Relaxed structures from a DFT study of interstitial O in amorphous In-Ga-Zn oxide (In:Ga:Zn = 3:1:1)

They can include metastable forms and reference structures, such as a clean host or a free molecule. Learned potentials proposed many of the starting structures, and made any amorphous part.

A periodic cell (Ga14In42O99Zn14, charge -2), relaxed in HSE06:
169
Lattice="12.9117 0 0 0 12.9117 0 0 0 12.9117" pbc="T T T"
O 7.834 2.842 0.035
O 2.412 5.498 0.046
O 10.577 2.984 0.092
O 0.658 3.467 0.076
O 12.289 5.992 0.21
O 10.076 7.975 0.205
O 2.153 8.303 0.502
In 12.129 1.758 0.616
O 8.97 5.595 0.675
O 10.918 12.741 0.694
O 8.025 12.471 0.762
O 4.893 8.763 0.86
In 6.116 11.292 0.879
Zn 8.531 8.999 1.044
In 3.702 6.897 1.111
O 12.042 9.613 1.217
O 3.829 11.495 1.208
O 0.821 0.559 1.253
Ga 7.121 6.013 1.327
In 3.95 0.75 1.479
In 7.035 1.51 1.48
In 0.874 5.218 1.462
In 12.753 11.613 1.468
In 9.263 3.7 1.634
In 10.87 6.464 1.568
O 3.086 2.752 1.742
O 5.328 5.703 1.696
Zn 0.808 8.646 1.877
O 5.786 0.094 2.288
O 7.354 7.669 2.281
O 9.305 10.233 2.323
In 9.518 12.441 2.358
O 8.97 1.735 2.514
O 10.917 4.571 2.477
O 5.991 2.973 2.617
O 0.23 6.934 2.633
O 7.856 4.922 2.849
O 2.892 5.856 2.842
In 4.226 4.145 2.862
In 5.56 8.752 2.9
O 1.047 10.449 2.886
O 6.522 10.536 2.938
Zn 2.92 11.128 2.941
In 1.543 2.025 3.145
Zn 10.987 9.747 3.067
O 12.268 1.809 3.188
O 11.418 11.79 3.195
O 2.9 0.227 3.268
O 0.843 4.105 3.264
O 10.113 7.349 3.263
O 3.595 9.325 3.279
In 8.257 6.862 4.026
Zn 8.239 10.186 3.99
Zn 6.302 12.284 3.984
In 11.809 3.715 4.102
Ga 6.796 3.909 4.083
O 8.294 12.286 4.201
In 1.375 6.064 4.292
Zn 9.141 1.968 4.444
O 11.951 8.856 4.45
O 3.214 2.782 4.459
In 12.153 0.156 4.639
O 5.168 4.608 4.737
Ga 11.277 7.217 4.703
O 5.385 8.102 4.939
In 0.61 9.991 4.934
O 7.328 2.38 4.993
O 12.232 5.723 5.021
O 1.136 0.89 5.163
O 9.994 3.596 5.25
O 7.826 8.622 5.17
In 3.398 0.787 5.284
In 3.519 8.826 5.277
O 7.506 5.499 5.373
O 1.671 7.879 5.411
O 5.093 12.547 5.408
O 10.399 0.857 5.524
O 9.778 10.255 5.491
O 2.446 10.646 5.57
Zn 5.676 6.315 5.7
O 9.967 7.072 6.023
O 12.494 11.471 6.019
O 12.512 3.08 6.143
In 9.263 12.124 6.135
In 3.565 4.009 6.193
O 1.684 5.055 6.233
Ga 9.282 8.764 6.416
Ga 0.934 1.981 6.643
O 3.927 6.167 6.625
In 9.066 5.028 6.664
Zn 6.434 8.979 6.726
Ga 7.145 2.067 6.776
Zn 10.669 2.5 6.878
O 2.734 2.097 6.998
In 12.648 5.074 6.982
O 7.751 0.311 7.24
O 5.436 1.704 7.325
In 2.187 7.065 7.418
Ga 2.52 10.649 7.43
O 3.398 9.002 7.543
In 5.502 12.443 7.462
O 8.079 3.36 7.598
O 6.078 7.203 7.567
O 3.302 12.288 7.612
O 10.858 4.479 7.757
O 0.181 6.877 7.869
O 5.985 10.478 7.853
O 8.345 8.954 7.955
In 11.967 11.015 7.978
O 4.561 4.147 8.067
O 9.892 11.557 8.087
O 0.506 1.345 8.314
Ga 4.802 5.972 8.393
O 1.032 10.279 8.398
O 10.396 1.479 8.45
O 8.756 5.741 8.633
O 11.197 9.112 8.635
In 2.387 0.755 8.852
Ga 5.041 2.595 8.922
In 8.849 0.257 9.071
In 7.448 7.348 9.105
O 3.327 6.812 9.238
Zn 7.472 4.22 9.306
Ga 10.291 4.688 9.506
Zn 4.035 8.661 9.46
In 12.217 7.552 9.635
In 9.506 9.849 9.619
O 5.63 12.679 9.558
O 6.139 5.703 9.744
In 11.922 1.247 9.822
O 12.262 11.993 9.789
O 3.705 1.88 9.932
O 6.544 2.634 9.965
In 6.27 10.779 10.052
O 11.617 3.448 10.219
O 5.837 8.76 10.305
O 8.231 11.505 10.29
O 10.885 6.146 10.54
O 0.745 6.16 10.511
In 0.884 10.647 10.509
O 2.296 12.404 10.539
O 8.653 8.135 10.554
O 8.952 4.196 10.746
O 2.656 9.293 10.799
O 9.494 1.007 10.995
In 4.389 0.214 11.183
O 12.674 8.89 11.206
In 2.236 7.191 11.41
In 12.513 4.727 11.538
Zn 5.33 5.582 11.502
O 12.884 1.137 11.631
O 10.314 10.408 11.586
Ga 9.277 2.684 11.733
In 9.114 6.541 11.742
Zn 6.117 2.702 11.84
O 5.005 11.151 11.82
O 4.305 7.155 11.907
O 4.642 3.902 11.996
In 9.411 12.143 12.142
Ga 1.415 0.162 12.204
Ga 5.962 8.331 12.205
O 6.927 6.688 12.421
O 2.934 1.166 12.52
Ga 11.354 9.195 12.466
In 2.79 3.349 12.637
O 1.179 11.235 12.617
In 3.222 10.056 12.743
O 5.559 1.062 12.778
O 7.168 9.695 12.805
